Relaxed structures: P63/mmc Co(10-10) on Cmcm ScSi(010)

3 cells of Co(10-10) on 2 of ScSi(010), with [0001] along [100]; the film is strained by −0.4% and −1.0% in the plane and +0.8% along its normal. The learned potential PET-MAD placed the film on the substrate, for up to three pairs of terminations. DFT then relaxed up to 6 Å on each side of the interface, with the rest of the substrate held and the rest of the film rigid, and the same atoms of each slab alone.

The interface (Co36Sc12Si12), relaxed in r2SCAN+rVV10:
60
Lattice="0 3.986 0 -7.3257 0 0 0 0 40.32" pbc="T T F"
Sc -6.417 0.004 7.399
Sc -2.754 0.004 7.399
Si -4.584 1.996 7.851
Si -0.921 1.996 7.851
Si -6.416 1.994 9.441
Si -2.753 1.994 9.441
Sc -4.584 0 10.038
Sc -0.921 0 10.038
Sc -6.41 1.993 12.194
Sc -2.747 1.993 12.194
Si -4.579 0 12.773
Si -0.916 0 12.773
Si -6.41 0 14.368
Si -2.747 0 14.368
Sc -4.579 1.993 14.947
Sc -0.916 1.993 14.947
Sc -6.412 0.002 17.08
Sc -2.75 0.002 17.128
Si -4.556 1.995 17.651
Si -0.944 1.995 17.651
Si -6.413 1.995 19.151
Si -2.751 1.995 19.383
Sc -4.633 0.002 19.809
Sc -0.868 0.002 19.809
Co -6.416 1.996 21.443
Co -3.946 1.996 21.521
Co -1.562 1.996 21.521
Co -2.754 0.003 22.228
Co -5.239 0.002 22.323
Co -0.27 0.002 22.324
Co -5.196 1.996 23.636
Co -0.313 1.996 23.636
Co -2.755 1.996 23.675
Co -6.417 0.002 24.422
Co -3.962 0.003 24.387
Co -1.547 0.003 24.387
Co -6.418 1.996 25.786
Co -3.977 1.996 25.793
Co -1.532 1.996 25.793
Co -5.191 0.002 26.539
Co -2.755 0.002 26.534
Co -0.318 0.002 26.539
Co -5.197 1.996 27.949
Co -2.755 1.996 27.949
Co -0.313 1.996 27.949
Co -6.418 0.002 28.666
Co -3.976 0.002 28.666
Co -1.534 0.002 28.666
Co -6.418 1.996 30.101
Co -3.976 1.996 30.101
Co -1.534 1.996 30.101
Co -5.197 0.002 30.819
Co -2.755 0.002 30.819
Co -0.313 0.002 30.819
Co -5.197 1.996 32.254
Co -2.755 1.996 32.254
Co -0.313 1.996 32.254
Co -6.418 0.002 32.971
Co -3.976 0.002 32.971
Co -1.534 0.002 32.971

The strained slab of P63/mmc Co(10-10) alone (Co36), relaxed in r2SCAN+rVV10:
36
Lattice="0 3.986 0 -7.3257 0 0 0 0 25.6" pbc="T T F"
Co -6.417 1.991 7.14
Co -3.975 1.991 7.14
Co -1.533 1.991 7.14
Co -5.196 3.984 7.773
Co -2.754 3.984 7.773
Co -0.312 3.984 7.773
Co -5.196 1.991 9.206
Co -2.754 1.991 9.206
Co -0.312 1.991 9.206
Co -6.417 3.984 9.935
Co -3.975 3.984 9.935
Co -1.533 3.984 9.935
Co -6.417 1.991 11.365
Co -3.975 1.991 11.365
Co -1.533 1.991 11.365
Co -5.196 3.984 12.095
Co -2.754 3.984 12.095
Co -0.312 3.984 12.095
Co -5.196 1.991 13.517
Co -2.754 1.991 13.517
Co -0.312 1.991 13.517
Co -6.417 3.984 14.235
Co -3.975 3.984 14.235
Co -1.533 3.984 14.235
Co -6.417 1.991 15.67
Co -3.975 1.991 15.67
Co -1.533 1.991 15.67
Co -5.196 3.984 16.387
Co -2.754 3.984 16.387
Co -0.312 3.984 16.387
Co -5.196 1.991 17.822
Co -2.754 1.991 17.822
Co -0.312 1.991 17.822
Co -6.417 3.984 18.54
Co -3.975 3.984 18.54
Co -1.533 3.984 18.54
